Relaxed point defects in AlAs (F-43m)

Each is one defect in a periodic cell, named by the atoms that it adds and removes. Nearby atoms may have rearranged, and its site needn't be the most stable one. Unless it was free, the lattice is the bulk crystal's, which may come from another functional.

As in place of one Al atom (Al63As65, charge +2), relaxed in r2SCAN:
128
Lattice="-11.3568 0 11.3568 0 11.3568 11.3568 -11.3568 11.3568 0" pbc="T T T"
Al -5.681 5.682 0.015
Al -2.872 2.874 0.055
Al -8.488 8.489 0.065
Al -2.864 0.06 2.866
Al -5.689 2.848 2.85
Al -0.057 2.872 2.872
Al -8.504 5.662 2.853
Al -2.851 5.687 2.851
Al -11.291 8.488 2.871
Al -5.666 8.501 2.854
Al -8.482 11.294 2.877
As -4.259 4.256 4.261
As -7.095 7.092 4.262
As -9.933 9.937 4.286
As -12.773 12.777 4.281
Al -5.678 0.012 5.679
Al -8.507 2.848 5.668
Al -2.849 2.848 5.692
Al -11.341 5.682 5.677
Al -5.677 5.671 5.68
Al -0.015 5.682 5.681
Al -14.193 8.527 5.685
Al -8.502 8.501 5.693
Al -2.853 8.502 5.667
Al -5.679 11.339 5.679
Al -11.355 11.357 5.708
Al -8.522 14.198 5.692
As -7.097 4.256 7.099
As -9.937 7.102 7.103
As -4.26 7.093 7.097
As -12.777 9.937 7.105
As -7.101 9.938 7.103
As -15.612 12.775 7.104
As -9.932 12.781 7.105
As -12.773 15.612 7.103
Al -8.493 0.06 8.492
Al -5.667 2.847 8.509
Al -11.301 2.874 8.484
Al -14.196 5.695 8.518
Al -8.505 5.686 8.507
Al -2.851 5.662 8.507
Al -17.03 8.527 8.521
Al -11.352 8.522 8.523
Al -5.69 8.502 8.505
Al -0.064 8.49 8.489
Al -2.876 11.296 8.481
Al -14.191 11.36 8.524
Al -8.521 11.353 8.523
Al -11.359 14.191 8.524
Al -5.693 14.199 8.52
Al -8.524 17.031 8.524
As -9.939 4.282 9.939
As -12.78 7.106 9.935
As -7.102 7.102 9.938
As -15.611 9.936 9.937
As -9.938 9.94 9.939
As -4.283 9.938 9.935
As -18.435 12.777 9.942
As -12.775 12.776 9.94
As -7.103 12.781 9.933
As -15.612 15.612 9.941
As -9.935 15.612 9.936
As -12.777 18.432 9.937
Al -8.487 2.872 11.302
Al -5.676 5.681 11.344
Al -2.868 8.49 11.295
As -11.36 0.017 11.356
Al -11.357 5.707 11.357
Al -14.192 8.522 11.362
Al -8.521 8.522 11.353
Al -17.008 11.357 11.359
Al -11.357 11.356 11.358
Al -5.705 11.358 11.356
Al -14.191 14.191 11.355
Al -8.522 14.191 11.361
Al -11.357 17.008 11.358
As -12.775 4.282 12.775
As -15.612 7.102 12.777
As -9.935 7.107 12.779
As -18.43 9.937 12.781
As -12.776 9.94 12.776
As -7.103 9.937 12.777
As -21.268 12.794 12.804
As -15.611 12.781 12.781
As -9.939 12.776 12.775
As -4.279 12.778 12.773
As -18.459 15.616 12.786
As -12.779 15.611 12.78
As -7.101 15.612 12.774
As -9.935 18.431 12.779
As -15.606 18.467 12.783
As -12.783 21.279 12.787
Al -8.519 5.693 14.195
Al -11.361 8.522 14.192
Al -5.684 8.526 14.193
Al -14.192 11.353 14.192
Al -8.522 11.36 14.191
Al -17.024 14.198 14.193
Al -11.354 14.191 14.191
Al -14.191 17.031 14.19
As -12.777 7.102 15.612
As -15.612 9.939 15.613
As -9.937 9.937 15.61
As -18.459 12.792 15.613
As -12.781 12.781 15.61
As -7.102 12.775 15.612
As -21.286 15.616 15.613
As -15.617 15.626 15.615
As -9.939 15.611 15.613
As -18.454 18.463 15.617
As -12.783 18.467 15.607
As -15.607 21.295 15.607
Al -8.522 8.526 17.029
Al -11.359 11.358 17.007
Al -14.194 14.199 17.021
Al -17.036 17.042 17.035
As -12.78 9.939 18.43
As -9.941 12.778 18.434
As -15.614 12.793 18.457
As -18.456 15.626 18.454
As -12.788 15.618 18.456
As -21.289 18.468 18.465
As -15.619 18.463 18.452
As -18.464 21.295 18.464
As -12.805 12.799 21.265
As -15.614 15.618 21.283
As -18.465 18.468 21.288
As -21.286 21.28 21.287
